Relaxed structures from a DFT study of these cases:
- the reaction O-H* + Hf(NMe2)4 → O-Hf(NMe2)3* + HNMe2 (Hf(NMe2)4 = tetrakis(dimethylamido)hafnium) at a full inhibitor layer of acetic acid (bound by AcOH + OH* → C2H3O2* + H2O; 3.9 per nm²), less one molecule per cell, on amorphous Ta2O5 with 4.7 OH per nm²
- tetrakis(dimethylamido)hafnium adsorbed on a full inhibitor layer of acetic acid (bound by AcOH + OH* → C2H3O2* + H2O; 3.9 per nm²), less one molecule per cell, on amorphous Ta2O5 with 4.7 OH per nm²
- the reaction [C2H3O2]H* + Hf(NMe2)4 → [C2H3O2]Hf(NMe2)3* + HNMe2 (Hf(NMe2)4 = tetrakis(dimethylamido)hafnium) at a full inhibitor layer of acetic acid (bound by AcOH + OH* → C2H3O2* + H2O; 3.9 per nm²) on amorphous Ta2O5 with 4.7 OH per nm²
- the reaction [C2H3O2]H* + Hf(NMe2)4 → [C2H3O2]Hf(NMe2)3* + HNMe2 (Hf(NMe2)4 = tetrakis(dimethylamido)hafnium) at a full inhibitor layer of acetic acid (bound by AcOH + OH* → C2H3O2* + H2O; 3.9 per nm²), less one molecule per cell, on amorphous Ta2O5 with 4.7 OH per nm²
- tetrakis(dimethylamido)hafnium adsorbed on a full inhibitor layer of acetic acid (bound by AcOH + OH* → C2H3O2* + H2O; 3.9 per nm²) on amorphous Ta2O5 with 4.7 OH per nm²

They can include metastable forms and reference structures, such as a clean host or a free molecule. Learned potentials proposed many of the starting structures, and made any amorphous part.

A slab (C14H37HfN3O70Ta24), relaxed in r2SCAN+rVV10 with the first 49 atoms held:
149
Lattice="11.1278 0 0 -0.443 11.4116 0 0 0 30" pbc="T T F"
H 3.724 9.519 6
H 2.882 7.387 6.176
O 2.842 9.295 6.318
O 2.924 6.495 6.567
H 0.595 9.244 6.573
H 1.854 0.684 7.546
O 0.745 9.534 7.479
H 6.773 5.905 7.679
O 9.882 7.999 7.74
O 7.698 6.181 7.752
O 4.599 10.291 7.785
O 2.536 0.328 8.125
O 4.84 5.154 8.054
Ta 2.679 9.712 8.248
Ta 3.183 6.081 8.387
O 7.596 0.341 8.471
O 9.711 10.951 8.577
H 5.228 4.593 8.747
O 1.61 5.16 8.701
O 10.525 2.332 8.774
O 10.202 5.142 8.752
Ta 9.133 6.652 8.841
O 3.209 7.957 8.753
Ta 5.841 0.005 9.033
O 1.934 2.64 8.963
Ta 10.502 9.309 9.037
O 4.866 1.625 9.154
Ta 9.224 1.087 9.33
Ta 0.371 3.85 9.551
O 7.918 2.576 9.663
O 1.227 9.525 9.707
Ta 3.028 1.444 9.814
O 8.508 8.423 9.819
O 3.427 10.754 9.916
O -0.254 7.551 10.129
O 3.652 5.793 10.381
O 8.093 5.995 10.474
O 5.946 4.169 10.618
O 5.814 10.594 10.649
Ta 7.89 4.029 10.814
O 9.86 3.814 10.904
O 9.649 0.663 11.041
O 5.704 8.032 10.97
O 10.435 9.963 11.014
O 1.763 1.004 11.234
O 3.557 2.826 11.165
O 1.224 3.877 11.188
Ta 7.494 7.897 11.373
O 2.809 8.551 11.393
Ta 4.332 4.611 11.559
Ta 0.788 8.442 11.557
Ta 4.367 9.521 11.574
Ta 0.244 0.006 12.219
O 1.286 6.793 12.476
O 7.702 9.402 12.476
O 3.848 11.203 12.47
O -0.05 2.021 12.561
O 7.98 3.49 12.561
Ta 1.936 2.74 12.726
O 10.238 8.054 12.746
O 0.999 9.986 12.716
O 2.898 4.644 12.944
O 5.38 5.491 12.908
Ta 10.007 3.564 12.985
O 9.92 5.41 12.986
O 7.665 6.83 13.017
O 4.808 8.952 13.357
O 3.585 2.36 13.653
O 9.738 11.097 13.705
O 1.675 0.9 13.754
O 0.749 3.932 13.819
Ta 3.574 0.442 14.036
Ta 1.74 5.854 14.037
Ta 9.627 6.96 14.113
Ta 8.225 10.156 14.174
O 6.763 11.339 14.304
Ta 6.505 5.909 14.367
O 2.964 7.157 14.573
O 9.269 3.045 14.678
O 2.957 10.109 14.872
O 0.131 6.572 14.96
O 8.679 8.47 14.961
Ta 4.135 8.636 15.126
O 6.333 4.162 15.168
O 8.32 5.667 15.181
O 4.956 0.829 15.297
O 5.575 7.137 15.34
H 0.929 9.087 15.432
O 2.35 4.834 15.735
Ta 7.979 3.593 15.93
O 5.354 9.75 16.134
Ta 6.511 0.123 16.155
H 4.275 3.294 16.226
O 8.061 10.697 16.171
O 7.383 1.935 16.469
C 0.815 9.244 16.501
H 0.97 10.312 16.68
H -0.181 8.968 16.836
C 2.852 4.754 16.897
O 3.046 8.357 16.945
H 8.286 10.113 16.901
C 3.843 3.663 17.153
O 9.646 4.033 17.217
C 1.821 8.483 17.303
H 3.329 2.831 17.642
H 4.618 4.017 17.835
O 7.65 4.642 17.781
O 2.504 5.527 17.82
O 5.145 0.589 17.854
C 8.907 4.691 18.017
O 6.608 11.059 18.219
H 6.454 6.954 18.309
O 1.445 7.992 18.396
H 5.214 8.199 18.451
C 5.917 0.012 18.675
H 9.883 6.424 18.651
C 5.767 7.44 19.015
C 9.484 5.511 19.106
Hf 2.864 6.797 19.539
H 10.333 4.997 19.557
N 4.865 6.49 19.637
H 2.683 3.801 19.703
H 6.252 4.901 19.799
H 8.73 5.776 19.842
H 6.374 7.969 19.769
H 4.436 10.209 20.028
C 5.054 11.116 20.063
H 1.045 9.394 20.196
C 5.568 5.496 20.418
H 4.881 0.51 20.459
H 1.102 3.56 20.458
C 2.09 4.03 20.588
H 5.915 10.926 20.699
N 1.988 5.461 20.796
N 2.793 8.416 20.844
H 4.862 4.815 20.899
C 1.747 9.402 21.029
H 2.16 10.419 21.119
H 6.169 5.965 21.216
H 2.566 3.536 21.449
H 4.527 7.773 21.852
H 0.232 5.335 21.967
C 1.251 5.752 22.007
C 3.679 8.444 21.996
H 1.178 9.221 21.957
H 1.171 6.828 22.158
H 4.071 9.456 22.183
H 1.737 5.315 22.892
H 3.156 8.14 22.917
